Relaxed structures: Fm-3m HfC(100) on Pnma SnS(100)

10 cells of HfC(100) on 6 of SnS(100), with [010] along [021]; the film is strained by +0.8% and −2.7% in the plane and +0.5% along its normal. The learned potential PET-MAD placed the film on the substrate, for up to three pairs of terminations. DFT then relaxed up to 6 Å on each side of the interface, with the rest of the substrate held and the rest of the film rigid, and the same atoms of each slab alone.

The interface (50 C, 50 Hf, 48 S and 48 Sn atoms), relaxed in r2SCAN+rVV10:
196
Lattice="7.9245 4.4259 0 -7.9245 8.8518 0 0 0 44.8" pbc="T T F"
Sn -0.995 3.968 6.595
Sn 2.967 3.968 6.595
Sn 6.929 3.968 6.595
Sn -4.958 8.394 6.595
Sn -0.995 8.394 6.595
Sn 2.967 8.394 6.595
S 0.986 2.235 6.959
S -2.977 6.661 6.959
S 0.986 6.661 6.959
S 4.948 6.661 6.959
S -2.977 11.087 6.959
S 0.986 11.087 6.959
S -0.997 4.435 9.16
S 2.965 4.435 9.16
S 6.927 4.435 9.16
S -4.96 8.861 9.16
S -0.998 8.861 9.16
S 2.965 8.861 9.16
Sn 0.98 1.739 9.508
Sn -2.982 6.165 9.508
Sn 0.98 6.165 9.508
Sn 4.943 6.165 9.508
Sn -2.982 10.591 9.508
Sn 0.98 10.591 9.508
Sn -0.991 2.769 12.206
Sn 2.972 2.769 12.206
Sn -4.953 7.195 12.206
Sn -0.991 7.195 12.206
Sn 2.972 7.195 12.206
Sn -0.991 11.621 12.206
S -2.972 4.495 12.552
S 0.991 4.495 12.552
S 4.953 4.495 12.552
S -6.934 8.921 12.552
S -2.972 8.921 12.552
S 0.991 8.921 12.552
S -0.991 2.282 14.796
S 2.972 2.282 14.796
S -4.953 6.708 14.796
S -0.991 6.708 14.796
S 2.972 6.708 14.796
S -0.991 11.134 14.796
Sn 0.991 0.557 15.143
Sn -2.972 4.982 15.143
Sn 0.991 4.982 15.143
Sn 4.953 4.982 15.143
Sn -2.972 9.408 15.143
Sn 0.991 9.408 15.143
Sn -0.991 3.869 17.788
Sn 2.972 3.869 17.788
Sn -4.953 8.295 17.788
Sn -0.991 8.295 17.788
Sn 2.972 8.295 17.788
Sn -0.991 12.721 17.788
S 0.991 2.144 18.134
S -2.972 6.569 18.134
S 0.991 6.569 18.134
S 4.953 6.569 18.134
S -2.972 10.995 18.134
S 0.991 10.995 18.134
S -0.991 4.356 20.378
S 2.972 4.356 20.378
S 6.934 4.356 20.378
S -4.953 8.782 20.378
S -0.991 8.782 20.378
S 2.972 8.782 20.378
Sn 0.991 1.656 20.724
Sn -2.972 6.082 20.724
Sn 0.991 6.082 20.724
Sn 4.953 6.082 20.724
Sn -2.972 10.508 20.724
Sn 0.991 10.508 20.724
Sn -0.942 2.997 23.067
Sn -4.857 7.425 23.152
Sn 2.799 2.902 23.283
Sn 3.083 7.583 23.28
Sn -1.214 11.806 23.271
S 4.78 4.623 23.442
S 0.91 4.622 23.599
S -2.789 4.673 23.562
S -6.991 8.883 23.615
S 1.266 9.383 23.585
Sn -0.714 7.642 23.703
S -2.905 9.18 23.788
S 2.591 2.325 25.84
S -1.219 1.994 26.188
Sn 4.557 4.939 26.231
S 3.269 7.654 26.215
Sn -7.227 9.113 26.238
S -1.638 11.833 26.203
S -3.91 6.597 26.332
S -0.33 7.815 26.311
Sn -3.271 9.788 26.281
Sn -2.251 4.681 26.411
Sn 1.715 9.787 26.502
Sn 1.23 5.812 26.593
C -2.614 4.051 28.948
C 4.548 5.33 28.937
Hf -1.381 2.012 28.977
Hf -3.813 6.068 29.031
C 1.337 6.22 28.965
Hf 3.33 7.357 28.989
C 2.117 9.347 28.98
Hf 1.778 1.133 29.141
C 3.752 2.244 29.084
C 0.582 3.14 29.073
Hf 5.749 3.316 29.06
Hf 2.558 4.196 29.104
C 7.708 4.467 29.066
C -1.84 7.114 29.134
C -5.011 8.039 29.121
Hf 0.093 8.218 29.058
C -1.026 10.194 29.109
Hf 0.938 11.336 29.138
Hf -0.645 5.113 29.153
Hf -3.011 9.101 29.163
C -1.429 2.035 31.325
C 5.717 3.365 31.346
C 2.552 4.251 31.326
C -0.63 5.119 31.343
C 3.334 7.339 31.288
C 0.173 8.211 31.347
C 1.746 1.152 31.364
Hf 3.745 2.253 31.394
Hf 0.554 3.128 31.376
Hf -2.625 4.011 31.36
Hf 7.678 4.476 31.378
Hf 4.536 5.353 31.352
C -3.812 6.004 31.353
Hf 1.362 6.243 31.369
Hf -1.823 7.111 31.392
Hf -4.986 7.994 31.398
C -3.007 9.11 31.388
Hf 2.148 9.324 31.357
Hf -1.021 10.214 31.391
C 0.955 11.316 31.354
Hf 1.749 1.144 33.686
Hf -1.421 2.029 33.686
C 3.73 2.25 33.686
C 0.56 3.135 33.686
Hf 5.711 3.357 33.686
C -2.609 4.021 33.686
Hf 2.542 4.242 33.686
C 7.692 4.463 33.686
Hf -0.628 5.127 33.686
C 4.523 5.348 33.686
Hf -3.798 6.012 33.686
C 1.353 6.234 33.686
C -1.817 7.119 33.686
Hf 3.334 7.34 33.686
C -4.987 8.004 33.686
Hf 0.164 8.225 33.686
Hf -3.006 9.11 33.686
C 2.145 9.332 33.686
C -1.024 10.217 33.686
Hf 0.957 11.323 33.686
C 1.748 1.143 36.025
C -1.422 2.028 36.025
Hf 3.73 2.251 35.968
Hf 0.561 3.137 35.968
C 5.71 3.356 36.025
Hf -2.609 4.022 35.968
C 2.54 4.241 36.025
Hf 7.693 4.464 35.968
C -0.63 5.126 36.025
Hf 4.523 5.35 35.968
C -3.8 6.011 36.025
Hf 1.353 6.235 35.968
Hf -1.817 7.12 35.968
C 3.332 7.339 36.025
Hf -4.986 8.005 35.968
C 0.163 8.224 36.025
C -3.007 9.109 36.025
Hf 2.146 9.333 35.968
Hf -1.024 10.218 35.968
C 0.955 11.322 36.025
Hf 1.748 1.144 38.235
Hf -1.422 2.029 38.235
Hf 5.71 3.357 38.235
Hf 2.54 4.242 38.235
Hf -0.629 5.127 38.235
Hf -3.799 6.013 38.235
Hf 3.333 7.34 38.235
Hf 0.163 8.226 38.235
Hf -3.007 9.111 38.235
Hf 0.956 11.324 38.235
C 3.729 2.249 38.319
C 0.56 3.134 38.319
C -2.61 4.019 38.319
C 7.691 4.462 38.319
C 4.522 5.347 38.319
C 1.352 6.232 38.319
C -1.818 7.117 38.319
C -4.988 8.003 38.319
C 2.144 9.33 38.319
C -1.025 10.215 38.319

The strained slab of Fm-3m HfC(100) alone (50 C and 50 Hf atoms), relaxed in r2SCAN+rVV10:
100
Lattice="7.9245 4.4259 0 -7.9245 8.8518 0 0 0 22.4" pbc="T T F"
C 3.744 2.278 6.549
C 0.574 3.163 6.549
C -2.596 4.048 6.548
C 7.706 4.49 6.549
C 4.536 5.376 6.548
C 1.366 6.261 6.549
C -1.804 7.146 6.548
C -4.973 8.031 6.549
C 2.159 9.359 6.549
C -1.011 10.244 6.549
Hf 1.762 1.172 6.632
Hf -1.408 2.057 6.632
Hf 5.724 3.385 6.632
Hf 2.554 4.27 6.632
Hf -0.615 5.155 6.632
Hf -3.785 6.041 6.632
Hf 3.347 7.368 6.632
Hf 0.177 8.254 6.632
Hf -2.993 9.139 6.632
Hf 0.969 11.352 6.632
C 1.762 1.172 8.859
C -1.408 2.057 8.859
Hf 3.744 2.279 8.9
Hf 0.574 3.164 8.9
C 5.724 3.385 8.859
Hf -2.596 4.049 8.9
C 2.555 4.27 8.859
Hf 7.706 4.492 8.9
C -0.615 5.155 8.859
Hf 4.536 5.377 8.9
C -3.785 6.04 8.859
Hf 1.366 6.262 8.9
Hf -1.804 7.147 8.9
C 3.347 7.368 8.859
Hf -4.973 8.032 8.9
C 0.177 8.253 8.859
C -2.993 9.138 8.859
Hf 2.159 9.36 8.9
Hf -1.011 10.245 8.9
C 0.97 11.351 8.859
Hf 1.762 1.172 11.201
Hf -1.407 2.057 11.201
C 3.744 2.279 11.201
C 0.574 3.164 11.201
Hf 5.725 3.385 11.201
C -2.596 4.049 11.201
Hf 2.555 4.27 11.201
C 7.706 4.492 11.201
Hf -0.615 5.155 11.201
C 4.536 5.377 11.201
Hf -3.785 6.041 11.201
C 1.366 6.262 11.201
C -1.804 7.147 11.201
Hf 3.347 7.368 11.201
C -4.973 8.032 11.201
Hf 0.178 8.254 11.201
Hf -2.992 9.139 11.201
C 2.159 9.36 11.201
C -1.011 10.245 11.201
Hf 0.97 11.352 11.201
C 1.761 1.171 13.54
C -1.409 2.056 13.54
Hf 3.744 2.28 13.483
Hf 0.574 3.165 13.483
C 5.723 3.384 13.54
Hf -2.596 4.05 13.483
C 2.553 4.269 13.54
Hf 7.706 4.493 13.483
C -0.617 5.154 13.54
Hf 4.536 5.378 13.483
C -3.786 6.04 13.54
Hf 1.366 6.263 13.483
Hf -1.803 7.148 13.483
C 3.346 7.367 13.54
Hf -4.973 8.033 13.483
C 0.176 8.253 13.54
C -2.994 9.138 13.54
Hf 2.159 9.361 13.483
Hf -1.011 10.246 13.483
C 0.968 11.351 13.54
Hf 1.761 1.173 15.75
Hf -1.409 2.058 15.75
Hf 5.723 3.385 15.75
Hf 2.554 4.271 15.75
Hf -0.616 5.156 15.75
Hf -3.786 6.041 15.75
Hf 3.346 7.369 15.75
Hf 0.176 8.254 15.75
Hf -2.993 9.139 15.75
Hf 0.969 11.352 15.75
C 3.743 2.277 15.834
C 0.573 3.163 15.834
C -2.597 4.048 15.834
C 7.705 4.49 15.834
C 4.535 5.375 15.834
C 1.365 6.261 15.834
C -1.804 7.146 15.834
C -4.974 8.031 15.834
C 2.158 9.359 15.834
C -1.012 10.244 15.834
